Relaxed structures from a DFT study of the I2 stacking fault on (0001) in a random wurtzite Zn0.917Mg0.083O alloy

They can include metastable forms and reference structures, such as a clean host or a free molecule. Learned potentials proposed many of the starting structures, and made any amorphous part.

The alloy (Mg6O72Zn66), relaxed in r2SCAN:
144
Lattice="9.7113 -5.6068 0 0 11.2136 0 0 1.8689 15.6467" pbc="T T T"
Zn 6.469 -1.874 0.311
Zn 9.707 -1.867 0.306
Zn 1.612 0.94 0.303
Mg 4.845 0.93 0.297
Zn 8.103 0.939 0.328
Zn 3.228 3.737 0.305
Zn 6.48 3.744 0.308
Zn 1.615 6.542 0.317
Zn 4.854 6.539 0.311
Zn 8.091 6.542 0.313
Zn 0.002 9.342 0.317
Zn 3.238 9.337 0.306
O 6.472 -1.867 2.29
O 1.617 0.934 2.281
O 4.861 0.941 2.264
O 8.085 0.94 2.307
O 0.004 3.737 2.283
O 3.239 3.736 2.283
O 6.473 3.735 2.286
O 9.709 3.738 2.29
O 1.623 6.54 2.289
O 4.858 6.547 2.286
O 8.091 6.546 2.288
O 3.236 9.346 2.283
Zn 4.849 -0.921 2.912
Zn 8.099 -0.94 2.916
Zn 0.002 1.868 2.915
Zn 3.242 1.86 2.909
Mg 6.461 1.874 2.91
Zn 1.623 4.669 2.917
Zn 4.859 4.678 2.908
Zn 8.086 4.677 2.913
Zn 0.007 7.474 2.92
Zn 3.24 7.48 2.918
Zn 6.474 7.48 2.926
Zn 1.618 10.28 2.914
O 4.859 -0.927 4.889
O 8.095 -0.925 4.894
O 0.004 1.865 4.89
O 3.239 1.87 4.886
O 6.483 1.864 4.876
O 9.706 1.865 4.896
O 1.616 4.674 4.892
O 4.855 4.669 4.887
O 8.093 4.665 4.891
O 3.24 7.479 4.892
O 6.476 7.472 4.905
O 1.624 10.281 4.889
Zn 6.479 -1.864 5.517
Zn 9.706 -1.874 5.517
Zn 1.625 0.934 5.523
Zn 4.863 0.948 5.522
Mg 8.091 0.938 5.517
Zn 3.234 3.738 5.518
Zn 6.469 3.727 5.52
Zn 1.619 6.548 5.517
Zn 4.849 6.533 5.525
Zn 8.103 6.53 5.523
Zn 0.009 9.342 5.515
Zn 3.244 9.349 5.523
O 6.478 -1.875 7.495
O 9.709 -1.871 7.495
O 1.626 0.932 7.498
O 4.858 0.938 7.498
O 8.091 0.938 7.484
O 3.235 3.739 7.494
O 6.474 3.738 7.498
O 1.614 6.542 7.495
O 4.861 6.542 7.5
O 8.091 6.541 7.498
O 0.002 9.341 7.493
O 3.241 9.345 7.497
Zn 4.867 -0.933 8.125
Zn 8.09 -0.925 8.125
Zn 0.004 1.862 8.122
Zn 3.241 1.875 8.135
Zn 6.479 1.87 8.137
Zn 9.705 1.866 8.133
Zn 1.615 4.672 8.124
Zn 4.852 4.673 8.127
Zn 8.099 4.672 8.124
Zn 3.236 7.47 8.122
Mg 6.477 7.474 8.112
Zn 1.617 10.273 8.131
O 4.849 -0.932 10.108
O 8.094 -0.936 10.107
O 0.002 1.869 10.105
O 3.239 1.861 10.116
O 6.468 1.867 10.116
O 9.707 1.871 10.112
O 1.618 4.677 10.106
O 4.857 4.673 10.111
O 8.092 4.67 10.108
O 3.239 7.479 10.105
O 6.478 7.473 10.085
O 1.625 10.283 10.111
Zn 8.09 -2.808 10.737
Mg 3.238 -0.002 10.742
Zn 6.473 -0.008 10.737
Zn 9.71 0.001 10.742
Zn 1.622 2.808 10.733
Zn 8.083 2.802 10.75
Zn 3.238 5.61 10.737
Zn 6.476 5.612 10.745
Zn 1.62 8.411 10.737
Zn 4.869 8.408 10.734
Zn 0 11.213 10.739
Zn 4.85 2.808 10.752
O 8.092 -2.803 12.716
O 3.233 -0.005 12.71
O 6.471 -0.003 12.721
O 9.708 0.005 12.723
O 1.614 2.804 12.717
O 4.854 2.801 12.74
O 8.1 2.81 12.73
O 3.237 5.609 12.718
O 6.478 5.604 12.726
O 1.609 8.417 12.722
O 4.857 8.407 12.716
O 0.002 11.203 12.723
Zn 9.708 -1.865 13.347
Zn 1.622 6.548 13.344
Zn 8.103 6.545 13.346
Zn 3.237 9.338 13.348
Zn 6.474 -1.872 13.351
Zn 1.616 0.935 13.35
Zn 4.847 0.919 13.36
Zn 8.083 0.939 13.352
Zn 3.226 3.743 13.353
Zn 6.48 3.734 13.365
Zn 4.858 6.539 13.351
Mg 0 9.345 13.36
O 6.472 -1.872 15.326
O 9.705 -1.867 15.323
O 1.619 0.934 15.327
O 4.853 0.935 15.332
O 8.087 0.939 15.331
O 3.236 3.736 15.328
O 6.469 3.733 15.347
O 1.614 6.544 15.323
O 4.853 6.54 15.327
O 8.098 6.544 15.325
O 0.001 9.346 15.323
O 3.235 9.339 15.324

The alloy (Mg6O72Zn66), relaxed in r2SCAN:
144
Lattice="9.7113 -5.6068 0 0 11.2136 0 1.6185 -0.9345 15.6472" pbc="T T T"
Zn 8.091 -4.672 0.312
Zn 6.469 -1.875 0.312
Zn 9.707 -1.867 0.305
Zn 1.612 0.94 0.303
Mg 4.845 0.929 0.297
Zn 8.103 0.938 0.328
Zn 3.228 3.737 0.304
Zn 6.479 3.745 0.307
Zn 9.713 3.735 0.317
Zn 1.614 6.541 0.317
Zn 4.855 6.539 0.311
Zn 3.238 9.337 0.306
O 8.091 -4.668 2.288
O 3.237 -1.868 2.283
O 6.473 -1.867 2.29
O 9.714 -1.87 2.282
O 1.618 0.933 2.281
O 4.862 0.94 2.264
O 8.085 0.94 2.306
O 3.239 3.736 2.283
O 6.473 3.735 2.285
O 9.709 3.738 2.29
O 1.623 6.54 2.289
O 4.858 6.547 2.287
Zn 6.474 -3.733 2.927
Zn 9.714 -3.738 2.914
Zn 1.618 -0.934 2.914
Zn 4.85 -0.921 2.913
Zn 8.099 -0.94 2.917
Zn 3.242 1.86 2.908
Mg 6.462 1.874 2.909
Zn 9.719 1.866 2.92
Zn 1.622 4.669 2.916
Zn 4.859 4.678 2.908
Zn 8.086 4.677 2.913
Zn 3.24 7.48 2.918
O 9.716 -3.741 4.889
O 1.626 -0.934 4.89
O 4.86 -0.928 4.89
O 8.095 -0.926 4.894
O 3.241 1.87 4.885
O 6.485 1.864 4.875
O 9.707 1.864 4.896
O 1.615 4.673 4.892
O 4.855 4.67 4.887
O 8.094 4.664 4.89
O 3.24 7.478 4.892
O 6.477 7.472 4.905
Zn 3.246 -1.866 5.525
Zn 6.48 -1.864 5.521
Zn 9.706 -1.874 5.519
Zn 1.625 0.934 5.519
Zn 4.865 0.947 5.521
Mg 8.092 0.937 5.518
Zn 3.234 3.738 5.517
Zn 6.469 3.727 5.519
Zn 9.722 3.734 5.515
Zn 1.62 6.547 5.517
Zn 4.85 6.534 5.525
Zn 8.104 6.53 5.52
O 8.096 -4.675 7.495
O 3.246 -1.871 7.5
O 6.475 -1.875 7.499
O 9.706 -1.87 7.497
O 1.625 0.932 7.494
O 4.861 0.941 7.497
O 8.092 0.936 7.484
O 3.234 3.738 7.493
O 6.475 3.738 7.496
O 9.718 3.732 7.494
O 1.615 6.539 7.495
O 4.862 6.545 7.499
Mg 6.484 -3.742 8.109
Zn 9.716 -3.744 8.121
Zn 1.625 -0.939 8.125
Zn 4.865 -0.924 8.13
Zn 8.087 -0.925 8.131
Zn 3.24 1.871 8.127
Zn 6.483 1.87 8.137
Zn 9.707 1.864 8.134
Zn 1.614 4.67 8.127
Zn 4.851 4.674 8.121
Zn 8.102 4.67 8.12
Zn 3.232 7.466 8.129
O 9.71 -3.738 10.105
O 1.622 -0.935 10.106
O 4.858 -0.943 10.114
O 8.085 -0.937 10.113
O 3.237 1.874 10.108
O 6.475 1.869 10.116
O 9.71 1.866 10.113
O 1.613 4.674 10.108
O 4.857 4.676 10.105
O 8.094 4.67 10.105
O 3.245 7.48 10.111
O 6.459 7.483 10.083
Zn 9.713 -5.608 10.736
Mg 4.857 -2.805 10.749
Zn 8.082 -2.816 10.734
Zn 3.243 0.004 10.733
Zn 9.7 -0.006 10.749
Zn 1.614 2.806 10.74
Zn 4.856 2.81 10.739
Zn 8.094 2.805 10.747
Zn 3.235 5.608 10.738
Zn 6.48 5.619 10.731
Zn 1.62 8.41 10.74
Zn 6.468 0.002 10.754
O 9.71 -5.605 12.717
O 8.087 -2.807 12.717
O 3.233 0.001 12.718
O 6.472 -0.003 12.741
O 9.718 0.006 12.73
O 1.614 2.809 12.722
O 4.855 2.806 12.72
O 8.096 2.801 12.729
O 3.226 5.614 12.722
O 6.474 5.607 12.714
O 1.62 8.4 12.724
O 4.851 8.406 12.714
Zn 9.699 -1.866 13.35
Zn 1.616 0.939 13.347
Zn 3.239 3.744 13.344
Zn 9.721 3.743 13.346
Zn 3.234 -1.867 13.352
Zn 6.466 -1.884 13.362
Zn 4.845 0.941 13.354
Zn 8.098 0.931 13.366
Zn 6.476 3.739 13.35
Mg 1.617 6.541 13.36
Zn 4.854 6.534 13.351
Zn 8.092 6.538 13.35
O 3.237 -1.869 15.328
O 6.472 -1.868 15.333
O 9.705 -1.865 15.33
O 1.613 0.937 15.323
O 4.855 0.932 15.329
O 8.087 0.929 15.348
O 3.232 3.741 15.323
O 6.472 3.737 15.326
O 9.716 3.74 15.325
O 1.619 6.542 15.323
O 4.853 6.535 15.326
O 8.091 6.539 15.325

The alloy (Mg6O72Zn66), relaxed in r2SCAN:
144
Lattice="9.7113 -5.6068 0 0 11.2136 0 -1.6185 -0.9345 15.6466" pbc="T T T"
Zn 8.091 -4.672 0.313
Zn 3.238 -1.877 0.306
Zn 6.469 -1.875 0.311
Zn 1.612 0.94 0.303
Mg 4.845 0.929 0.297
Zn 8.103 0.939 0.328
Zn -0.004 3.74 0.307
Zn 3.228 3.737 0.305
Zn 6.48 3.744 0.307
Zn 1.614 6.541 0.317
Zn 4.854 6.539 0.311
Zn 0.001 9.342 0.317
O 8.091 -4.668 2.289
O 3.236 -1.868 2.283
O 6.472 -1.867 2.289
O 1.617 0.934 2.281
O 4.861 0.94 2.264
O 8.085 0.94 2.307
O 0.003 3.737 2.283
O 3.239 3.736 2.283
O 6.473 3.735 2.286
O 1.623 6.54 2.29
O 4.858 6.547 2.287
O -0.002 9.345 2.29
Zn 6.474 -3.733 2.927
Zn 1.618 -0.934 2.914
Zn 4.849 -0.921 2.913
Zn 8.098 -0.94 2.916
Zn 0.002 1.869 2.915
Zn 3.242 1.86 2.908
Mg 6.461 1.874 2.908
Zn 1.622 4.669 2.917
Zn 4.859 4.678 2.908
Zn 8.086 4.677 2.914
Zn 0.007 7.474 2.92
Zn 3.24 7.48 2.918
O 6.476 -3.741 4.905
O 1.625 -0.933 4.89
O 4.858 -0.927 4.89
O 8.094 -0.926 4.894
O 0.004 1.866 4.89
O 3.239 1.87 4.886
O 6.483 1.864 4.874
O 1.615 4.674 4.893
O 4.855 4.669 4.887
O 8.094 4.665 4.892
O -0.005 7.472 4.896
O 3.24 7.479 4.892
Zn 8.103 -4.683 5.523
Zn 3.244 -1.865 5.524
Zn 6.479 -1.863 5.519
Zn 1.624 0.935 5.521
Zn 4.863 0.947 5.521
Mg 8.091 0.938 5.515
Zn -0.006 3.734 5.518
Zn 3.234 3.738 5.518
Zn 6.47 3.726 5.518
Zn 1.619 6.548 5.519
Zn 4.85 6.533 5.523
Zn 0.011 9.342 5.518
O 8.091 -4.67 7.497
O 3.241 -1.871 7.499
O 6.474 -1.872 7.497
O 1.623 0.936 7.497
O 4.859 0.939 7.497
O 8.091 0.937 7.481
O -0.005 3.739 7.496
O 3.235 3.736 7.494
O 6.477 3.737 7.496
O 1.616 6.542 7.497
O 4.863 6.541 7.498
O 0.008 9.342 7.497
Mg 6.477 -3.737 8.111
Zn 1.624 -0.93 8.134
Zn 4.86 -0.93 8.126
Zn 8.086 -0.924 8.129
Zn 0.002 1.866 8.122
Zn 3.24 1.869 8.132
Zn 6.481 1.869 8.136
Zn 1.615 4.671 8.123
Zn 4.853 4.67 8.122
Zn 8.102 4.673 8.119
Zn -0.01 7.47 8.135
Zn 3.241 7.466 8.126
O 6.475 -3.739 10.083
O 1.62 -0.943 10.115
O 4.85 -0.937 10.111
O 8.088 -0.933 10.11
O -0.002 1.874 10.106
O 3.238 1.868 10.113
O 6.475 1.866 10.114
O 1.619 4.675 10.105
O 4.86 4.669 10.106
O 8.095 4.673 10.104
O 0.007 7.48 10.113
O 3.23 7.478 10.109
Zn 4.86 -2.815 10.735
Zn 8.085 -2.805 10.742
Zn 0.005 0.005 10.733
Zn 1.618 2.806 10.737
Zn 4.857 2.802 10.746
Zn 8.094 2.805 10.741
Zn -0.002 5.606 10.739
Zn 3.244 5.607 10.733
Zn 6.477 5.613 10.736
Mg 1.62 8.409 10.743
Zn 3.233 0.001 10.75
Zn 6.464 -0.005 10.75
O 4.853 -2.807 12.718
O 8.088 -2.799 12.721
O -0.004 0.001 12.717
O 3.236 -0.003 12.739
O 6.482 0.006 12.73
O 1.619 2.805 12.719
O 4.86 2.801 12.728
O 8.095 2.794 12.724
O -0.01 5.614 12.722
O 3.238 5.604 12.717
O 6.474 5.609 12.716
O 1.614 8.405 12.71
Zn 8.091 -4.668 13.348
Zn 0.003 3.744 13.343
Zn 6.484 3.743 13.346
Zn 1.618 6.535 13.349
Zn 3.23 -1.885 13.358
Zn 6.464 -1.865 13.352
Zn 1.609 0.94 13.352
Zn 4.861 0.931 13.365
Mg 8.093 0.935 13.36
Zn 3.239 3.736 13.351
Zn 4.855 6.538 13.35
Zn -0.001 9.346 13.351
O 8.087 -4.67 15.324
O 3.235 -1.869 15.33
O 6.468 -1.865 15.331
O 1.618 0.932 15.327
O 4.85 0.929 15.348
O 8.093 0.935 15.323
O -0.005 3.741 15.322
O 3.234 3.736 15.327
O 6.479 3.741 15.325
O 1.616 6.536 15.325
O 4.854 6.538 15.325
O 0 9.344 15.327

The alloy (Mg6O72Zn66), relaxed in r2SCAN:
144
Lattice="9.7113 -5.6068 0 0 11.2136 0 1.6185 0.9345 15.6473" pbc="T T T"
Zn 6.467 -1.872 0.309
Zn 9.707 -1.869 0.307
Zn 1.613 0.936 0.299
Mg 4.845 0.928 0.312
Zn 8.1 0.939 0.327
Zn 3.228 3.733 0.302
Zn 6.478 3.743 0.309
Zn 9.712 3.736 0.317
Zn 1.615 6.541 0.316
Zn 4.851 6.541 0.308
Zn 8.089 6.542 0.31
Zn 3.239 9.338 0.303
O 6.471 -1.866 2.288
O 9.715 -1.87 2.283
O 1.617 0.932 2.278
O 4.862 0.94 2.275
O 8.085 0.941 2.305
O 3.239 3.735 2.281
O 6.473 3.736 2.286
O 9.71 3.739 2.289
O 1.624 6.541 2.288
O 4.856 6.548 2.284
O 8.09 6.546 2.286
O 3.237 9.346 2.281
Zn 9.714 -3.74 2.912
Zn 4.849 -0.924 2.917
Zn 8.098 -0.94 2.914
Zn 3.239 1.86 2.91
Mg 6.464 1.875 2.911
Zn 9.719 1.867 2.918
Zn 1.623 4.669 2.915
Zn 4.858 4.68 2.906
Zn 8.086 4.678 2.912
Zn 3.24 7.481 2.919
Zn 6.473 7.481 2.924
Zn 1.619 10.279 2.915
O 9.715 -3.742 4.888
O 4.858 -0.929 4.894
O 8.095 -0.925 4.892
O 3.239 1.87 4.886
O 6.486 1.865 4.876
O 9.707 1.866 4.894
O 1.616 4.674 4.891
O 4.854 4.67 4.885
O 8.094 4.666 4.89
O 3.24 7.481 4.894
O 6.476 7.472 4.902
O 1.626 10.279 4.891
Zn 6.481 -1.864 5.518
Zn 9.706 -1.874 5.516
Zn 1.624 0.934 5.52
Zn 4.864 0.949 5.518
Mg 8.093 0.938 5.517
Zn 3.234 3.739 5.516
Zn 6.469 3.729 5.517
Zn 9.721 3.735 5.515
Zn 1.619 6.547 5.517
Zn 4.85 6.534 5.524
Zn 8.102 6.531 5.522
Zn 3.244 9.348 5.534
O 6.48 -1.873 7.496
O 9.707 -1.871 7.494
O 1.622 0.933 7.495
O 4.862 0.943 7.494
O 8.095 0.939 7.482
O 3.235 3.735 7.493
O 6.476 3.74 7.494
O 9.713 3.735 7.493
O 1.614 6.538 7.494
O 4.862 6.542 7.499
O 8.089 6.544 7.498
O 3.242 9.343 7.512
Zn 9.712 -3.743 8.12
Zn 4.872 -0.923 8.12
Zn 8.091 -0.922 8.125
Zn 3.24 1.868 8.126
Zn 6.485 1.873 8.132
Zn 9.708 1.867 8.135
Zn 1.615 4.668 8.121
Zn 4.852 4.671 8.121
Zn 8.099 4.674 8.12
Zn 3.235 7.459 8.126
Mg 6.475 7.477 8.112
Zn 1.614 10.28 8.13
O 9.707 -3.738 10.099
O 4.858 -0.934 10.098
O 8.096 -0.929 10.102
O 3.238 1.863 10.101
O 6.481 1.871 10.104
O 9.716 1.872 10.108
O 1.619 4.668 10.098
O 4.856 4.669 10.099
O 8.089 4.676 10.099
O 3.237 7.48 10.103
O 6.471 7.478 10.081
O 1.622 10.274 10.105
Zn 6.478 -1.869 10.727
Zn 9.712 -1.87 10.731
Zn 1.611 0.931 10.727
Zn 4.865 0.933 10.729
Zn 8.098 0.938 10.742
Zn 3.238 3.733 10.728
Zn 6.475 3.739 10.737
Zn 9.704 3.748 10.737
Zn 1.626 6.532 10.734
Zn 4.857 6.54 10.728
Zn 8.082 6.548 10.732
Mg 3.246 9.349 10.713
O 6.471 -1.872 12.709
O 9.709 -1.869 12.712
O 1.618 0.93 12.711
O 4.857 0.932 12.712
O 8.093 0.938 12.722
O 3.233 3.736 12.709
O 6.474 3.736 12.718
O 9.719 3.733 12.72
O 4.852 6.542 12.71
O 8.088 6.541 12.712
O 1.616 6.551 12.717
O 3.222 9.336 12.687
Zn 8.09 -2.804 13.345
Zn 3.241 -0.015 13.338
Zn 6.475 -0.007 13.348
Zn 9.715 -0.001 13.346
Zn 1.615 2.798 13.342
Zn 4.848 2.803 13.346
Zn 3.23 5.604 13.338
Zn 6.468 5.608 13.346
Zn 9.706 5.606 13.341
Zn 4.843 8.418 13.337
Zn 8.098 2.812 13.36
Mg 1.62 8.411 13.357
O 8.089 -2.805 15.325
O 3.236 -0.003 15.321
O 6.471 0.005 15.328
O 9.707 0.004 15.331
O 1.613 2.804 15.323
O 4.858 2.797 15.326
O 8.083 2.797 15.348
O 3.232 5.608 15.323
O 6.471 5.606 15.327
O 9.714 5.608 15.325
O 1.619 8.411 15.323
O 4.851 8.407 15.32

The alloy (Mg6O72Zn66), relaxed in r2SCAN:
144
Lattice="9.7113 -5.6068 0 0 11.2136 0 -1.6185 0.9345 15.6468" pbc="T T T"
Zn 8.09 -4.671 0.31
Zn 6.468 -1.872 0.31
Zn 1.614 0.939 0.301
Mg 4.846 0.928 0.311
Zn 8.102 0.94 0.326
Zn -0.003 3.74 0.308
Zn 3.229 3.734 0.302
Zn 6.479 3.743 0.308
Zn 1.616 6.542 0.314
Zn 4.853 6.539 0.31
Zn 0.002 9.343 0.316
Zn 3.239 9.339 0.304
O 8.09 -4.667 2.286
O 3.237 -1.867 2.282
O 6.471 -1.866 2.289
O 1.617 0.933 2.28
O 4.862 0.939 2.274
O 8.085 0.941 2.305
O 0.003 3.737 2.284
O 3.239 3.736 2.281
O 6.473 3.735 2.286
O 1.624 6.541 2.287
O 4.856 6.548 2.286
O -0.002 9.346 2.289
Zn 6.473 -3.733 2.925
Zn 1.619 -0.934 2.915
Zn 4.849 -0.924 2.918
Zn 8.098 -0.939 2.915
Zn 0.002 1.868 2.913
Zn 3.239 1.861 2.91
Mg 6.463 1.875 2.911
Zn 1.623 4.67 2.914
Zn 4.858 4.679 2.906
Zn 8.086 4.678 2.912
Zn 0.008 7.474 2.918
Zn 3.239 7.481 2.919
O 1.626 -0.935 4.891
O 4.858 -0.929 4.895
O 8.095 -0.925 4.893
O 0.003 1.865 4.888
O 3.239 1.87 4.886
O 6.485 1.865 4.876
O 1.616 4.674 4.89
O 4.854 4.67 4.885
O 8.094 4.666 4.89
O -0.005 7.472 4.894
O 3.239 7.48 4.894
O 6.476 7.472 4.903
Zn 3.244 -1.865 5.534
Zn 6.48 -1.865 5.518
Zn 1.624 0.934 5.519
Zn 4.864 0.948 5.52
Mg 8.092 0.938 5.517
Zn -0.005 3.733 5.515
Zn 3.234 3.738 5.516
Zn 6.469 3.728 5.518
Zn 1.619 6.547 5.516
Zn 4.85 6.534 5.524
Zn 8.101 6.531 5.523
Zn 0.009 9.342 5.514
O 8.088 -4.671 7.498
O 3.242 -1.87 7.512
O 6.478 -1.874 7.497
O 1.623 0.934 7.494
O 4.861 0.942 7.495
O 8.093 0.938 7.482
O -0.004 3.736 7.494
O 3.235 3.735 7.492
O 6.475 3.739 7.495
O 1.613 6.537 7.494
O 4.862 6.541 7.499
O 0.001 9.342 7.493
Mg 6.475 -3.737 8.113
Zn 4.871 -0.923 8.124
Zn 8.09 -0.924 8.123
Zn 0.001 1.863 8.12
Zn 3.24 1.869 8.128
Zn 6.483 1.872 8.134
Zn 1.615 4.667 8.122
Zn 4.85 4.67 8.121
Zn 8.098 4.673 8.121
Zn -0.005 7.473 8.133
Zn 3.235 7.459 8.123
Zn 1.614 10.281 8.127
O 6.471 -3.737 10.082
O 1.624 -0.936 10.102
O 4.854 -0.935 10.102
O 8.094 -0.935 10.1
O -0.004 1.867 10.098
O 3.239 1.865 10.103
O 6.479 1.871 10.107
O 1.62 4.668 10.099
O 4.853 4.67 10.1
O 8.089 4.673 10.1
O 0.001 7.477 10.106
O 3.238 7.48 10.101
Mg 3.239 -1.869 10.712
Zn 6.474 -1.87 10.73
Zn 1.613 0.933 10.728
Zn 4.863 0.933 10.736
Zn 8.096 0.929 10.74
Zn 0 3.735 10.728
Zn 3.238 3.734 10.736
Zn 6.468 3.741 10.739
Zn 1.625 6.536 10.727
Zn 4.856 6.541 10.728
Zn 8.083 6.545 10.732
Zn 0.002 9.355 10.732
O 6.471 -1.87 12.712
O 1.622 0.934 12.711
O 4.855 0.938 12.719
O 8.09 0.944 12.719
O -0.004 3.736 12.709
O 3.237 3.736 12.717
O 6.482 3.734 12.72
O 1.616 6.541 12.711
O 4.853 6.542 12.711
O 8.092 6.539 12.712
O -0.008 9.34 12.715
O 3.237 9.343 12.686
Zn 8.088 -2.805 13.343
Zn 0.005 -0.003 13.339
Zn 3.239 -0.014 13.347
Zn 6.476 -0.002 13.346
Zn 1.612 2.805 13.345
Zn -0.006 5.605 13.339
Zn 3.234 5.607 13.345
Zn 6.469 5.606 13.341
Zn 1.623 8.417 13.338
Zn 4.848 8.413 13.346
Zn 4.861 2.811 13.358
Mg 8.094 2.804 13.352
O 8.088 -2.801 15.323
O 0 -0.001 15.324
O 3.235 0.004 15.326
O 6.47 0.004 15.331
O 1.622 2.798 15.326
O 4.847 2.796 15.346
O 8.093 2.804 15.319
O -0.004 5.608 15.323
O 3.235 5.605 15.326
O 6.477 5.608 15.325
O 1.617 8.407 15.32
O 4.852 8.409 15.324

The alloy (Mg6O72Zn66), relaxed in r2SCAN:
144
Lattice="9.7113 -5.6068 0 0 11.2136 0 0 -1.8689 15.6468" pbc="T T T"
Zn 8.09 -4.671 0.31
Zn 3.24 -1.876 0.304
Zn 6.467 -1.871 0.308
Zn 9.707 -1.867 0.307
Zn 1.613 0.939 0.301
Mg 4.845 0.929 0.313
Zn 8.102 0.94 0.327
Zn 3.228 3.734 0.302
Zn 6.479 3.743 0.308
Zn 1.616 6.542 0.315
Zn 4.853 6.54 0.309
Zn 0.003 9.343 0.314
O 8.09 -4.668 2.286
O 3.237 -1.868 2.282
O 6.471 -1.866 2.287
O 1.617 0.933 2.28
O 4.862 0.94 2.275
O 8.086 0.941 2.305
O 0.003 3.737 2.283
O 3.239 3.735 2.281
O 6.473 3.735 2.287
O 9.71 3.739 2.288
O 1.624 6.54 2.287
O 4.857 6.547 2.285
Zn 6.474 -3.733 2.924
Zn 1.619 -0.935 2.915
Zn 4.849 -0.924 2.918
Zn 8.098 -0.939 2.914
Zn 0.002 1.868 2.913
Zn 3.239 1.861 2.91
Mg 6.464 1.875 2.912
Zn 1.623 4.669 2.915
Zn 4.858 4.679 2.906
Zn 8.087 4.678 2.912
Zn 0.008 7.474 2.918
Zn 3.24 7.481 2.918
O 6.476 -3.741 4.902
O 1.626 -0.935 4.891
O 4.858 -0.929 4.894
O 8.095 -0.925 4.892
O 0.003 1.865 4.889
O 3.239 1.87 4.887
O 6.485 1.864 4.877
O 9.707 1.865 4.894
O 1.615 4.674 4.89
O 4.854 4.67 4.886
O 8.094 4.666 4.89
O 3.239 7.48 4.894
Zn 8.101 -4.682 5.522
Zn 3.244 -1.866 5.533
Zn 6.481 -1.864 5.519
Zn 9.706 -1.873 5.516
Zn 1.624 0.934 5.52
Zn 4.864 0.948 5.519
Mg 8.093 0.937 5.517
Zn 3.233 3.739 5.517
Zn 6.469 3.728 5.517
Zn 1.619 6.547 5.516
Zn 4.85 6.534 5.523
Zn 0.009 9.342 5.514
O 8.088 -4.67 7.497
O 3.243 -1.87 7.511
O 6.479 -1.873 7.497
O 9.706 -1.87 7.494
O 1.622 0.934 7.495
O 4.861 0.942 7.495
O 8.093 0.938 7.483
O 3.234 3.735 7.493
O 6.475 3.739 7.494
O 1.614 6.537 7.494
O 4.863 6.542 7.498
O 0.002 9.341 7.493
Mg 6.475 -3.736 8.114
Zn 1.614 -0.934 8.127
Zn 4.872 -0.924 8.125
Zn 8.09 -0.923 8.128
Zn 0.001 1.864 8.119
Zn 3.24 1.868 8.128
Zn 6.483 1.871 8.131
Zn 9.707 1.865 8.133
Zn 1.614 4.668 8.124
Zn 4.85 4.671 8.119
Zn 8.099 4.674 8.118
Zn 3.235 7.459 8.123
O 6.472 -3.733 10.083
O 9.707 -3.739 10.097
O 1.623 -0.939 10.102
O 4.854 -0.937 10.102
O 8.095 -0.932 10.104
O 3.238 1.864 10.103
O 6.476 1.87 10.104
O 1.617 4.669 10.1
O 4.854 4.671 10.098
O 8.09 4.675 10.098
O 0.002 7.475 10.107
O 3.239 7.481 10.101
Zn 8.082 -4.667 10.732
Mg 3.239 -1.869 10.716
Zn 6.476 -1.868 10.736
Zn 1.611 0.931 10.725
Zn 4.862 0.93 10.734
Zn 8.09 0.937 10.743
Zn -0.001 3.732 10.736
Zn 3.237 3.734 10.73
Zn 6.473 3.74 10.731
Zn 9.709 3.744 10.728
Zn 1.63 6.539 10.732
Zn 4.858 6.541 10.726
O 8.09 -4.672 12.712
O 3.24 -1.869 12.689
O 6.473 -1.865 12.719
O 9.709 -1.859 12.717
O 1.615 0.932 12.708
O 4.855 0.931 12.718
O 8.1 0.929 12.722
O 3.234 3.737 12.711
O 6.471 3.737 12.712
O 1.611 6.537 12.715
O 4.857 6.541 12.708
O 0.001 9.342 12.711
Zn 9.707 -5.609 13.342
Zn 4.851 -2.806 13.348
Zn 8.094 -2.804 13.346
Zn 3.229 -0.005 13.346
Zn 1.611 2.799 13.338
Zn 4.852 2.802 13.345
Zn 8.09 2.802 13.341
Zn 3.237 5.61 13.338
Zn 6.472 5.606 13.345
Zn 1.63 8.41 13.34
Zn 6.479 0.008 13.359
Mg 0.002 5.608 13.351
O 9.706 -5.604 15.323
O 4.852 -2.797 15.327
O 8.088 -2.799 15.33
O 3.24 -0.006 15.325
O 6.465 -0.007 15.347
O 1.614 2.805 15.322
O 4.853 2.802 15.326
O 8.096 2.805 15.325
O 0.001 5.607 15.319
O 3.235 5.603 15.322
O 6.472 5.606 15.325
O 1.62 8.41 15.323
